Relaxed point defects in CaSi2B2O8 (Pnma)

Each is one defect in a periodic cell, named by the atoms that it adds and removes. Nearby atoms may have rearranged, and its site needn't be the most stable one. Unless it was free, the lattice is the bulk crystal's, which may come from another functional.

One Ca vacancy (B16Ca7O64Si16, net moment 2 μB), relaxed in r2SCAN:
103
Lattice="-8.0381 -7.7341 0 8.0381 -7.7341 0 0 7.7341 8.7725" pbc="T T T"
O -1.54 -13.535 0.435
O 2.465 -11.441 0.61
O -5.573 -7.894 0.61
O 2.493 -7.739 0.614
O -1.477 -5.801 0.589
O 2.493 -3.863 0.614
B -2.087 -12.173 0.703
B 5.951 -7.162 0.703
B -2.071 -7.127 0.676
Ca 0.896 -5.801 0.704
B -2.071 -4.474 0.676
O -1.021 -11.326 1.199
O -1.001 -8.057 1.162
O -1.001 -3.544 1.162
O -1.021 -0.275 1.199
O -3.851 -9.687 1.486
O 4.187 -9.648 1.486
O -3.207 -7.13 1.597
O 4.837 -7.104 1.622
O -3.207 -4.471 1.597
O 4.837 -4.497 1.622
Si -4.436 -8.181 1.693
Si 3.61 -8.159 1.712
Si -4.436 -3.421 1.693
Si 3.61 -3.442 1.712
Si -0.394 -11.214 2.704
Si -0.43 -8.179 2.68
Si -0.43 -3.422 2.68
Si -0.394 -0.387 2.704
O 0.809 -7.138 2.752
O 0.809 -4.463 2.752
O 0.103 -9.684 2.916
O -7.206 -4.475 2.863
O 0.103 -1.918 2.916
O 0.832 0.608 2.863
O 3.017 -8.048 3.214
O -4.991 -3.554 3.217
O 3.017 -3.553 3.214
O 3.047 -0.313 3.217
B 1.934 -7.12 3.687
Ca -3.106 -5.801 3.676
B -6.068 -4.483 3.71
B 1.934 -4.481 3.687
B 1.97 0.615 3.71
O -1.57 -7.774 3.759
O 2.535 -5.801 3.761
Ca 4.931 -5.801 3.761
O -1.57 -3.827 3.759
O 6.473 -3.842 3.779
O -1.565 -0.025 3.779
O -5.463 -5.801 3.857
O 1.554 -7.711 4.977
O -6.409 -3.874 5.04
O 1.554 -3.891 4.977
O -2.539 -1.928 5.008
O 5.499 -1.939 5.008
O 1.629 0.007 5.04
B -1.939 -8.352 5.069
B 6.107 -3.259 5.084
B -1.939 -3.249 5.069
Ca 3.111 -1.95 5.059
Ca -4.927 -1.917 5.059
B -1.931 -0.608 5.084
O -3.004 -7.404 5.553
O -3.004 -4.197 5.553
O 5.046 -4.194 5.572
O -2.992 0.327 5.572
O -0.079 -5.801 5.849
O -0.071 1.934 5.799
O -0.819 -8.335 5.987
O -0.819 -3.267 5.987
O -0.781 -0.603 6.002
O -0.781 4.47 6.002
Si 0.438 -7.314 6.09
Si 0.438 -4.288 6.09
Si 0.46 0.432 6.077
Si 0.46 3.435 6.077
Si -3.584 -4.303 7.058
Si 4.447 -4.291 7.084
O 3.212 -3.252 7.136
O -4.826 -0.615 7.136
Si -3.591 0.424 7.084
Si 4.454 0.436 7.058
O -4.806 -3.264 7.164
O 3.232 -0.603 7.164
O -4.103 1.934 7.336
O 3.929 1.934 7.342
O 0.984 -7.545 7.578
O 0.984 -4.056 7.578
O 1.039 0.357 7.6
O 1.039 3.511 7.6
B 2.074 -3.243 8.078
Ca -0.867 -1.969 8.08
B -5.964 -0.624 8.078
B 2.102 -0.572 8.084
B 2.102 4.439 8.084
Ca -0.867 5.836 8.08
O -2.456 -3.894 8.166
O 1.5 -1.878 8.191
O -2.449 0.005 8.157
O 5.582 0.027 8.166
O -2.449 3.862 8.157
O 1.5 5.745 8.191

One interstitial Cu atom (B16Ca8CuO64Si16, charge +1), loosely relaxed in r2SCAN:
105
Lattice="-8.0381 -7.7341 0 8.0381 -7.7341 0 0 -7.7341 8.7725" pbc="T T T"
O -1.456 -13.548 0.609
O 2.472 -11.568 0.598
O 2.471 -7.769 0.597
O -5.528 -7.75 0.594
O -1.456 -5.789 0.608
O 2.509 -3.852 0.595
Ca 0.931 -13.487 0.67
B -2.046 -12.226 0.707
B -2.046 -7.111 0.707
B 5.951 -7.116 0.697
Ca 0.931 -5.85 0.67
B -2.087 -4.487 0.697
O -0.981 -11.291 1.181
O 7.004 -8.078 1.189
O -0.982 -8.045 1.183
O -1.033 -3.526 1.188
Cu -6.807 -9.669 1.356
O -3.877 -9.668 1.43
O 4.145 -9.667 1.441
O 4.83 -12.22 1.627
O 4.83 -7.116 1.628
O -3.165 -12.224 1.653
Si -4.387 -11.187 1.699
Si 3.599 -11.171 1.692
Si -4.39 -8.15 1.7
Si 3.599 -8.164 1.692
O -3.167 -7.115 1.653
Si -0.472 -15.861 2.711
O 0.802 -14.871 2.747
Si -0.41 -11.172 2.702
Si -0.409 -8.167 2.703
O 0.801 -4.465 2.748
Si -0.472 -3.476 2.711
O 0.821 -12.218 2.763
O 0.821 -7.119 2.761
O 0.11 -17.403 2.946
O 0.133 -9.67 2.951
O -5.039 -11.258 3.189
O 3.018 -11.287 3.208
O -5.038 -8.079 3.191
O 3.018 -8.05 3.207
B 1.943 -14.861 3.683
Ca -3.094 -13.542 3.728
Ca 4.942 -13.532 3.73
B -6.097 -12.211 3.683
B 1.953 -12.226 3.685
B 1.953 -7.111 3.684
O -1.577 -15.5 3.807
O 2.55 -13.551 3.767
O -1.542 -11.571 3.792
O 6.461 -11.571 3.806
O -1.542 -7.767 3.792
O 2.55 -5.787 3.766
O -2.555 -17.402 5.04
O 1.546 -15.461 4.973
O -6.492 -11.611 4.973
O 1.566 -11.63 4.987
O -2.539 -9.668 5.028
Ca 3.099 -9.667 5.022
O 1.566 -7.705 4.987
B -1.948 -16.088 5.122
B -1.936 -10.989 5.093
B 6.09 -10.983 5.121
Ca -4.932 -9.668 5.082
B -1.935 -8.348 5.093
O -2.994 -15.13 5.579
O 5.034 -15.142 5.567
O -3.004 -11.931 5.567
O 5.044 -11.94 5.578
O -0.107 -13.54 5.82
O -0.106 -5.798 5.82
O -0.808 -18.726 6.028
O -0.808 -16.079 6.03
O -0.803 -11.003 6.026
O -0.802 -8.335 6.028
Si 0.431 -19.763 6.076
Si 0.432 -15.043 6.077
Si 0.437 -12.04 6.072
Si 0.436 -7.298 6.073
O -4.809 -16.077 7.125
O 3.211 -16.078 7.134
Si -3.572 -15.029 7.088
Si 4.44 -15.034 7.079
Si -3.598 -12.037 7.078
Si 4.466 -12.043 7.088
O -4.828 -10.994 7.133
O 3.228 -10.994 7.125
O -4.134 -13.538 7.348
O 3.902 -13.534 7.347
O 1.021 -19.661 7.587
O -6.998 -15.145 7.587
O 1.021 -15.144 7.588
O 1.04 -11.925 7.587
B -5.914 -16.036 8.036
B 2.123 -11.034 8.034
Ca -1.033 -9.669 8.04
B 2.082 -18.717 8.065
Ca -0.913 -17.404 8.112
O 1.475 -17.403 8.146
B 2.081 -16.089 8.065
O -2.461 -19.36 8.189
O -2.462 -15.446 8.191
O 5.567 -15.448 8.171
O -2.472 -11.624 8.171
O 1.524 -9.668 8.206

One interstitial Cu atom (B16Ca8CuO64Si16, charge +3), loosely relaxed in r2SCAN:
105
Lattice="-8.0381 -7.7341 0 8.0381 -7.7341 0 0 -7.7341 8.7725" pbc="T T T"
O -1.604 -5.801 0.492
O -1.449 -13.534 0.595
B -1.983 -12.196 0.634
O 2.463 -11.585 0.607
O -5.577 -7.749 0.608
O 2.562 -7.526 0.607
B 6.056 -7.137 0.635
O 2.559 -4.076 0.607
Ca 0.984 -13.535 0.682
B -2.13 -7.135 0.678
Ca 0.596 -5.8 0.702
B -2.13 -4.467 0.678
Cu 3.625 -5.799 0.795
O -1.055 -11.259 1.207
O 6.983 -8.076 1.207
O -0.985 -7.992 1.157
O -0.983 -3.608 1.157
O -3.942 -9.663 1.394
O 4.098 -9.672 1.393
O -3.253 -12.252 1.582
O 4.785 -7.084 1.583
O 4.828 -12.199 1.653
Si 3.579 -11.19 1.709
Si -4.472 -11.111 1.745
Si 3.568 -8.226 1.747
Si -4.46 -8.145 1.708
O -3.211 -7.136 1.652
Si -0.438 -15.899 2.723
Si -0.438 -11.17 2.723
Si -0.433 -8.163 2.684
Si -0.432 -3.439 2.684
O 0.792 -14.858 2.759
O 0.792 -12.211 2.759
O 0.818 -7.134 2.758
O 0.818 -4.468 2.759
O 0.099 -17.403 2.939
O 0.101 -9.666 2.938
O 2.987 -11.266 3.213
O -5.044 -11.243 3.228
O -5.05 -8.068 3.213
O 2.993 -8.091 3.227
B 1.928 -14.852 3.687
Ca 4.937 -13.535 3.7
B -6.101 -12.236 3.697
B 1.928 -12.217 3.687
B 1.934 -7.102 3.696
O 2.592 -5.801 3.682
O -1.593 -15.494 3.792
O 2.533 -13.534 3.767
O -1.593 -11.573 3.793
O 6.47 -11.578 3.758
O -1.569 -7.759 3.758
Ca -3.036 -13.533 3.915
O 1.54 -15.44 4.991
O -6.464 -11.709 5.015
O 1.539 -11.629 4.991
O -2.564 -9.656 4.996
O 5.475 -9.678 4.994
O 1.572 -7.628 5.015
B -1.968 -16.099 5.107
B -1.968 -10.969 5.108
B 6.103 -10.987 5.054
Ca -4.959 -9.659 5.065
Ca 3.08 -9.675 5.066
B -1.935 -8.349 5.055
O 5.043 -15.122 5.535
O 5.044 -11.946 5.536
O -3.038 -15.171 5.595
O -3.037 -11.898 5.596
O -0.156 -13.534 5.814
O -0.807 -18.714 5.972
O -0.825 -16.075 6.026
O -0.826 -10.993 6.027
O -0.808 -8.356 5.974
O -0.131 -5.801 5.974
Si 0.418 -19.756 6.108
Si 0.404 -15.028 6.066
Si 0.404 -12.04 6.067
Si 0.417 -7.314 6.108
Si 4.502 -15.051 7.039
Si 4.501 -12.018 7.04
Si -3.64 -15.058 7.104
Si -3.64 -12.011 7.105
O 3.163 -18.692 7.153
O -4.874 -16.111 7.154
O 3.224 -16.026 7.153
O 3.224 -11.042 7.153
O -4.148 -13.535 7.354
O 3.994 -13.534 7.419
O 0.944 -19.507 7.637
O -7.094 -15.296 7.637
O 1.019 -15.107 7.587
O 1.018 -11.961 7.588
B 2.09 -16.003 8.033
B 2.09 -11.064 8.033
O -2.422 -19.351 8.15
B 2.078 -18.667 8.116
Ca -0.894 -17.372 8.085
B -5.96 -16.137 8.116
Ca -0.894 -9.697 8.085
O -2.53 -15.519 8.194
O 5.615 -15.452 8.152
O -2.53 -11.55 8.195
O 1.554 -17.297 8.331
O 1.553 -9.772 8.331

One interstitial Cu atom (B16Ca8CuO64Si16, charge -1), loosely relaxed in r2SCAN:
105
Lattice="-8.0381 -7.7341 0 8.0381 -7.7341 0 0 -7.7341 8.7725" pbc="T T T"
O -1.549 -13.608 0.47
O -1.55 -5.73 0.47
B -2.013 -12.253 0.647
O 2.47 -11.564 0.57
O 2.469 -7.774 0.57
O -5.566 -7.662 0.561
B -2.014 -7.084 0.647
O 2.472 -3.943 0.561
Ca 0.823 -13.412 0.719
B 5.913 -7.171 0.665
Ca 0.822 -5.927 0.717
B -2.126 -4.432 0.665
O -0.796 -11.515 1.065
O -0.796 -7.822 1.065
O 6.989 -8.086 1.175
O -1.049 -3.518 1.177
O -4.062 -9.669 1.358
O 4.123 -9.669 1.449
O -3.138 -12.151 1.632
O 4.807 -12.215 1.618
O -3.138 -7.186 1.632
O 4.808 -7.123 1.618
Si -4.479 -11.235 1.651
Si 3.572 -11.169 1.691
Si 3.572 -8.168 1.691
Si -4.479 -8.103 1.65
Cu -2.27 -9.669 2.213
Si -0.445 -15.905 2.678
O 0.793 -14.869 2.724
Si -0.419 -10.979 2.66
Si -0.419 -8.359 2.659
O 0.793 -4.469 2.724
Si -0.444 -3.431 2.68
O 0.802 -12.172 2.763
O 0.802 -7.164 2.764
O 0.109 -17.402 2.947
O 0.605 -9.668 2.988
O -5.038 -11.286 3.172
O 3.026 -11.297 3.211
O -5.037 -8.052 3.173
O 3.026 -8.04 3.211
B 1.922 -14.843 3.656
Ca -3.068 -13.53 3.711
O 2.532 -13.542 3.738
Ca 4.968 -13.542 3.713
B -6.116 -12.229 3.657
B 1.907 -12.211 3.662
B 1.907 -7.126 3.662
O 2.532 -5.795 3.738
O -1.563 -15.501 3.779
O 6.475 -11.571 3.779
O -1.42 -11.656 3.855
O -1.42 -7.681 3.854
O -2.505 -9.668 4.945
O -2.57 -17.403 5.004
O 1.531 -15.452 4.95
O 1.569 -11.654 5.006
O -6.507 -11.62 4.951
Ca -4.93 -9.668 5.035
Ca 3.01 -9.669 4.995
O 1.567 -7.682 5.005
B -1.956 -16.09 5.087
B -1.898 -11 5.069
B 6.083 -10.981 5.086
B -1.898 -8.336 5.069
O 5.028 -15.163 5.548
O -3.01 -11.908 5.547
O -3 -15.132 5.564
O 5.039 -11.939 5.564
O -0.13 -13.54 5.827
O -0.13 -5.796 5.828
O -0.817 -18.72 6.007
O -0.817 -16.085 6.008
Si 0.417 -19.763 6.057
Si 0.417 -15.041 6.056
Si 0.418 -12.036 6.073
O -0.815 -10.988 6.059
O -0.816 -8.348 6.059
Si 0.418 -7.3 6.074
O -4.842 -16.064 7.127
O 3.181 -16.079 7.09
Si 4.439 -15.067 7.06
Si -3.593 -15.041 7.075
Si -3.599 -12.004 7.06
Si 4.446 -12.031 7.075
O -4.857 -10.993 7.089
O 3.196 -11.009 7.127
O -4.082 -13.522 7.342
O 3.954 -13.55 7.343
O 1.019 -19.663 7.559
O -7.051 -15.155 7.594
O 1.019 -15.144 7.558
O 0.987 -11.917 7.594
B 2.068 -18.719 8.039
B 2.068 -16.086 8.04
Ca -0.9 -17.403 8.122
O 1.464 -17.403 8.123
B -5.97 -16.062 8.062
B 2.069 -11.011 8.062
Ca -0.897 -9.669 8.096
O -2.474 -19.32 8.169
O 5.509 -15.558 8.172
O -2.474 -15.486 8.169
O -2.53 -11.513 8.173
O 1.506 -9.669 8.217

One interstitial Cu atom (B16Ca8CuO64Si16, charge -3), loosely relaxed in r2SCAN:
105
Lattice="-8.0381 -7.7341 0 8.0381 -7.7341 0 0 -7.7341 8.7725" pbc="T T T"
O -1.525 -13.596 0.514
O 2.489 -11.571 0.546
O 2.489 -7.766 0.546
O -5.38 -7.701 0.516
O -1.525 -5.741 0.515
O 2.659 -3.903 0.516
Ca 0.857 -13.416 0.722
B -2.049 -12.227 0.651
B 5.932 -7.155 0.694
B -2.049 -7.11 0.651
Ca 0.857 -5.92 0.722
B -2.107 -4.448 0.695
O -0.816 -11.45 1.029
O -0.816 -7.887 1.03
O 7.023 -8.075 1.191
O -1.015 -3.529 1.191
O 4.129 -9.668 1.41
O 4.816 -12.197 1.647
O -3.131 -12.136 1.589
O -3.131 -7.202 1.589
O 4.817 -7.139 1.646
Si 3.57 -11.163 1.684
Si -4.461 -10.944 1.745
Si -4.461 -8.393 1.745
Si 3.571 -8.173 1.684
Cu -2.533 -9.668 2.04
O -5.531 -9.669 2.067
Si -0.496 -10.924 2.628
Si -0.495 -8.413 2.628
Si -0.389 -15.879 2.694
O 0.909 -14.907 2.679
O 0.91 -4.43 2.68
Si -0.389 -3.458 2.694
O 0.738 -12.147 2.752
O 0.739 -7.19 2.752
O 0.589 -9.668 2.904
O -0.023 -17.403 3.05
O 2.972 -11.241 3.18
O 2.972 -8.097 3.18
O -4.791 -11.616 3.277
O -4.792 -7.721 3.276
Ca 4.886 -13.675 3.63
Ca -3.152 -13.396 3.63
B 2.005 -14.768 3.673
B -6.032 -12.304 3.674
B 1.828 -12.126 3.669
B 1.829 -7.212 3.669
O -1.493 -15.391 3.778
O 6.545 -11.68 3.778
O 2.435 -13.418 3.874
O -1.429 -11.603 3.87
O -1.429 -7.736 3.869
O 2.436 -5.92 3.873
Ca -4.929 -9.668 4.789
O 1.545 -15.465 4.924
O -6.492 -11.606 4.925
O 5.544 -9.668 4.889
B -1.923 -16.058 5.034
O 1.496 -11.501 4.988
B 6.115 -11.013 5.034
O -2.52 -9.669 5.022
Ca 3.072 -9.668 5.008
O 1.495 -7.836 4.987
B -1.902 -10.994 5.102
B -1.902 -8.345 5.102
O -2.999 -15.146 5.519
O 5.04 -11.925 5.519
O 5.071 -15.136 5.575
O -2.966 -11.937 5.576
O -0.056 -13.515 5.817
O -0.056 -5.823 5.816
Si 0.445 -19.772 6.032
O -0.799 -18.737 5.984
O -0.799 -16.068 5.984
Si 0.445 -15.033 6.032
Si 0.439 -11.995 6.101
O -0.826 -10.989 6.115
O -0.826 -8.348 6.115
Si 0.438 -7.342 6.102
Si -3.576 -15.04 7.042
Si 4.462 -12.032 7.042
O -4.818 -16.07 7.06
O 3.197 -16.086 7.07
Si 4.451 -15.069 7.066
Si -3.587 -12.003 7.066
O -4.84 -10.986 7.071
O 3.22 -11.001 7.059
O -4.085 -13.522 7.307
O 3.952 -13.55 7.306
O 1.038 -19.663 7.539
O 1.038 -15.143 7.539
O -6.996 -15.141 7.614
O 1.043 -11.931 7.614
B 2.086 -18.717 8.012
B 2.087 -16.089 8.012
O -2.429 -19.356 8.102
Ca -0.913 -17.404 8.09
O 1.478 -17.403 8.109
B -5.89 -16.065 8.087
O -2.428 -15.449 8.101
B 2.148 -11.006 8.086
Ca -0.855 -9.669 8.129
O 5.51 -15.54 8.202
O -2.529 -11.531 8.202
O 1.545 -9.669 8.168

One interstitial Cu atom (B16Ca8CuO64Si16, charge -2, atomic moments summing to 0.5 μB), loosely relaxed in r2SCAN:
105
Lattice="-8.0381 -7.7341 0 8.0381 -7.7341 0 0 -7.7341 8.7725" pbc="T T T"
Cu 3.734 -5.819 0.203
O -1.455 -13.546 0.644
B -2.057 -12.196 0.611
O 2.481 -11.514 0.595
O -5.555 -7.834 0.594
B 5.983 -7.162 0.61
O -1.476 -5.812 0.591
Ca 0.938 -13.545 0.685
O 2.328 -8.122 0.708
B -2.067 -7.122 0.73
Ca 0.935 -5.808 0.699
B -2.067 -4.502 0.728
O 2.327 -3.513 0.708
O -1.013 -11.259 1.152
O 7.027 -8.1 1.151
O -1.002 -8.05 1.217
O -1.002 -3.575 1.217
O -3.796 -9.651 1.534
O 4.249 -9.705 1.54
O -3.223 -12.182 1.576
O 4.832 -12.248 1.631
O 4.818 -7.176 1.576
O -3.203 -7.11 1.636
Si 3.626 -11.188 1.7
Si -4.459 -11.121 1.713
Si -4.413 -8.166 1.7
Si 3.58 -8.236 1.713
Si -0.448 -15.917 2.672
O 0.796 -14.896 2.719
O 0.797 -12.195 2.719
Si -0.448 -11.174 2.672
Si -0.424 -8.157 2.735
Si -0.426 -3.465 2.736
O 0.836 -7.145 2.8
O 0.834 -4.478 2.803
O 0.083 -17.412 2.969
O 0.082 -9.68 2.969
O -4.975 -11.306 3.247
O 2.998 -11.281 3.197
O -5.042 -8.075 3.197
O 3.064 -8.05 3.247
B 1.928 -14.866 3.644
O 2.504 -13.545 3.617
B 1.929 -12.225 3.644
Ca -3.138 -13.546 3.669
B -6.069 -12.214 3.729
B 1.97 -7.142 3.728
O -1.556 -15.457 3.763
O -1.557 -11.635 3.762
O 6.492 -11.584 3.833
O -1.543 -7.771 3.833
O -5.498 -13.545 3.876
Ca 4.817 -13.544 4.035
O -2.499 -17.353 5.001
O 1.558 -15.433 4.964
O 1.558 -11.658 4.965
O -6.461 -11.591 5.008
O -2.499 -9.737 4.996
O 1.575 -7.766 5.005
B -1.911 -16.045 5.082
B -1.912 -11.045 5.08
B 6.102 -10.965 5.148
B -1.936 -8.392 5.146
Ca 3.174 -9.795 5.155
Ca -4.866 -9.564 5.154
O 5.038 -15.286 5.622
O -2.958 -15.09 5.579
O -2.959 -12 5.578
O 5.037 -11.805 5.624
O -0.085 -5.812 5.767
O -0.079 -13.545 5.855
O -0.763 -18.713 6.039
O -0.782 -16.055 6
O -0.783 -11.036 5.997
O -0.763 -8.38 6.038
Si 0.446 -19.777 6.076
Si 0.472 -15.042 6.102
Si 0.471 -12.048 6.1
Si 0.445 -7.315 6.075
O 3.515 -13.546 6.162
O -4.793 -16.066 7.123
Si -3.553 -15.04 7.088
Si 4.321 -14.772 7.095
Si 4.32 -12.32 7.096
Si -3.552 -12.051 7.088
O -4.791 -11.024 7.124
O 3.219 -16.05 7.215
O 3.218 -11.042 7.217
O -4.091 -13.545 7.393
O 1.076 -19.77 7.579
O 1.007 -15.177 7.629
O -6.964 -15.056 7.579
O 1.004 -11.912 7.628
B 2.085 -18.758 8.021
O 1.425 -17.479 7.958
B -5.954 -16.065 8.022
O 1.427 -9.612 7.968
O -2.432 -19.366 8.113
Ca -0.981 -17.422 8.065
B 2.066 -16.163 8.065
O 5.608 -15.461 8.111
B 2.065 -10.929 8.067
Ca -0.979 -9.67 8.065
O -2.448 -15.474 8.19
O -2.445 -11.618 8.187

One interstitial Cu atom (B16Ca8CuO64Si16, atomic moments summing to 0.6 μB), loosely relaxed in r2SCAN:
105
Lattice="-8.0381 -7.7341 0 8.0381 -7.7341 0 0 -7.7341 8.7725" pbc="T T T"
O -1.506 -13.559 0.545
O -1.507 -5.779 0.545
O 2.471 -11.563 0.57
O 2.47 -7.775 0.571
O -5.576 -7.685 0.558
O 2.463 -3.919 0.557
Ca 0.871 -13.472 0.673
B -2.046 -12.224 0.666
B -2.047 -7.114 0.667
B 5.94 -7.137 0.676
Ca 0.871 -5.866 0.673
B -2.098 -4.467 0.676
O -0.895 -11.371 1.101
O -0.895 -7.966 1.102
O 7.008 -8.067 1.169
O -1.031 -3.537 1.169
O -4.021 -9.669 1.371
O 4.14 -9.668 1.436
O -3.166 -12.16 1.636
O 4.817 -12.221 1.609
Si -4.486 -11.22 1.65
Si -4.486 -8.118 1.65
O -3.166 -7.177 1.637
O 4.817 -7.117 1.609
Si 3.587 -11.169 1.677
Si 3.587 -8.167 1.677
Si -0.435 -15.902 2.678
O 0.801 -14.862 2.73
O 0.823 -12.201 2.732
Si -0.387 -11.079 2.658
Cu -2.451 -9.669 2.697
Si -0.387 -8.257 2.658
O 0.823 -7.136 2.732
O 0.801 -4.475 2.73
Si -0.435 -3.437 2.678
O 0.112 -17.403 2.933
O 0.461 -9.668 2.891
O -5.043 -11.275 3.174
O 3.027 -11.294 3.197
O -5.042 -8.062 3.174
O 3.028 -8.043 3.198
B 1.926 -14.848 3.662
Ca -3.083 -13.561 3.701
Ca 4.954 -13.511 3.702
B -6.112 -12.223 3.663
B 1.932 -12.218 3.657
B 1.933 -7.119 3.657
O -1.56 -15.503 3.774
O 2.542 -13.543 3.751
O -1.437 -11.65 3.825
O 6.478 -11.57 3.774
O -1.437 -7.686 3.826
O 2.542 -5.794 3.752
O -2.496 -9.668 4.886
O -2.557 -17.403 5.003
O 1.538 -15.452 4.958
O -6.5 -11.619 4.959
O 1.552 -11.632 4.973
Ca 3.066 -9.668 5.017
O 1.552 -7.705 4.973
B -1.948 -16.088 5.081
B -1.898 -11.017 5.079
B 6.09 -10.983 5.081
Ca -4.978 -9.668 5.057
B -1.898 -8.319 5.08
O 5.035 -15.166 5.544
O -3.002 -11.904 5.543
O -3.003 -15.139 5.557
O 5.035 -11.932 5.557
O -0.121 -13.533 5.812
O -0.121 -5.805 5.812
O -0.814 -18.728 6.006
O -0.814 -16.078 6.007
O -0.814 -10.981 6.039
O -0.814 -8.355 6.04
Si 0.42 -19.77 6.057
Si 0.42 -15.035 6.058
Si 0.425 -12.03 6.061
Si 0.425 -7.306 6.062
O -4.841 -16.072 7.118
O 3.198 -16.077 7.1
Si 4.445 -15.052 7.061
Si -3.597 -15.042 7.068
Si -3.593 -12.019 7.06
Si 4.441 -12.03 7.068
O -4.84 -10.995 7.099
O 3.196 -11.001 7.117
O -4.108 -13.529 7.32
O 3.93 -13.543 7.321
O 1.018 -19.666 7.563
O -7.044 -15.154 7.579
O 1.019 -15.139 7.564
O 0.993 -11.918 7.579
B 2.074 -18.72 8.04
B -5.97 -16.071 8.048
B 2.074 -16.086 8.04
B 2.068 -11.001 8.048
Ca -0.907 -17.403 8.079
O 1.468 -17.403 8.109
Ca -0.906 -9.669 8.115
O -2.482 -19.332 8.168
O -2.481 -15.474 8.168
O 5.549 -15.492 8.161
O -2.49 -11.58 8.161
O 1.494 -9.669 8.192

One interstitial Cu atom (B16Ca8CuO64Si16, charge +2, atomic moments summing to 1 μB), loosely relaxed in r2SCAN:
105
Lattice="-8.0381 -7.7341 0 8.0381 -7.7341 0 0 -7.7341 8.7725" pbc="T T T"
O -1.596 -5.8 0.506
O -1.459 -13.535 0.613
O 2.466 -11.599 0.6
O -5.573 -7.736 0.601
O 2.544 -7.561 0.603
O 2.544 -4.04 0.603
Ca 0.973 -13.534 0.676
B -2.002 -12.195 0.662
B -2.13 -7.133 0.684
B 6.036 -7.141 0.663
Ca 0.615 -5.801 0.697
Cu 3.61 -5.8 0.744
B -2.129 -4.467 0.685
O -1.043 -11.258 1.205
O 6.995 -8.077 1.205
O -0.987 -7.998 1.162
O -0.986 -3.603 1.162
O -3.942 -9.659 1.401
O 4.097 -9.675 1.401
O -3.248 -12.24 1.592
O 4.79 -7.094 1.594
O 4.826 -12.199 1.656
Si 3.574 -11.191 1.703
Si -4.469 -11.116 1.737
Si 3.569 -8.219 1.737
Si -4.464 -8.144 1.703
O -3.213 -7.136 1.655
Si -0.433 -15.9 2.72
Si -0.433 -11.169 2.719
Si -0.43 -8.163 2.687
Si -0.43 -3.439 2.688
O 0.796 -14.858 2.758
O 0.796 -12.211 2.759
O 0.817 -7.131 2.757
O 0.818 -4.471 2.757
O 0.106 -17.405 2.944
O 0.107 -9.665 2.943
O 2.989 -11.266 3.212
O -5.042 -11.246 3.226
O -5.049 -8.069 3.212
O 2.996 -8.089 3.225
B 1.932 -14.85 3.687
Ca 4.943 -13.535 3.699
B -6.102 -12.23 3.694
B 1.932 -12.219 3.688
B 1.936 -7.105 3.693
O 2.586 -5.801 3.701
O -1.579 -15.493 3.795
O 2.54 -13.535 3.764
O -1.579 -11.576 3.795
O 6.476 -11.574 3.766
O -1.563 -7.761 3.766
Ca -3.039 -13.534 3.881
O -2.561 -17.408 5.001
O 1.543 -15.439 4.992
O -6.474 -11.691 5.007
O 1.543 -11.631 4.993
O -2.562 -9.662 5.002
O 1.563 -7.645 5.006
B -1.96 -16.097 5.107
B -1.96 -10.972 5.107
B 6.102 -10.981 5.062
Ca -4.961 -9.662 5.068
Ca 3.076 -9.672 5.069
B -1.936 -8.354 5.062
O 5.039 -15.128 5.543
O 5.039 -11.941 5.543
O -3.029 -15.162 5.593
O -3.028 -11.907 5.593
O -0.148 -13.534 5.819
O -0.134 -5.801 5.931
O -0.813 -18.715 5.986
O -0.822 -16.073 6.031
O -0.822 -10.995 6.031
O -0.813 -8.355 5.987
Si 0.415 -19.758 6.102
Si 0.411 -15.029 6.073
Si 0.411 -12.039 6.073
Si 0.415 -7.312 6.103
Si 4.493 -15.061 7.048
Si 4.493 -12.008 7.048
O 3.165 -18.706 7.144
O -4.873 -16.097 7.145
Si -3.633 -15.055 7.103
Si -3.633 -12.014 7.103
O 3.218 -16.039 7.153
O 3.219 -11.03 7.153
O -4.14 -13.535 7.359
O 3.984 -13.535 7.401
O 0.953 -19.552 7.629
O -7.084 -15.251 7.629
O 1.017 -15.115 7.593
O 1.017 -11.955 7.594
B 2.083 -16.027 8.048
B 2.083 -11.042 8.048
B 2.071 -18.68 8.105
Ca -0.885 -17.381 8.09
B -5.968 -16.123 8.106
Ca -0.884 -9.688 8.09
O -2.431 -19.354 8.161
O -2.527 -15.515 8.196
O 5.607 -15.45 8.161
O -2.527 -11.553 8.197
O 1.532 -17.324 8.291
O 1.532 -9.745 8.291
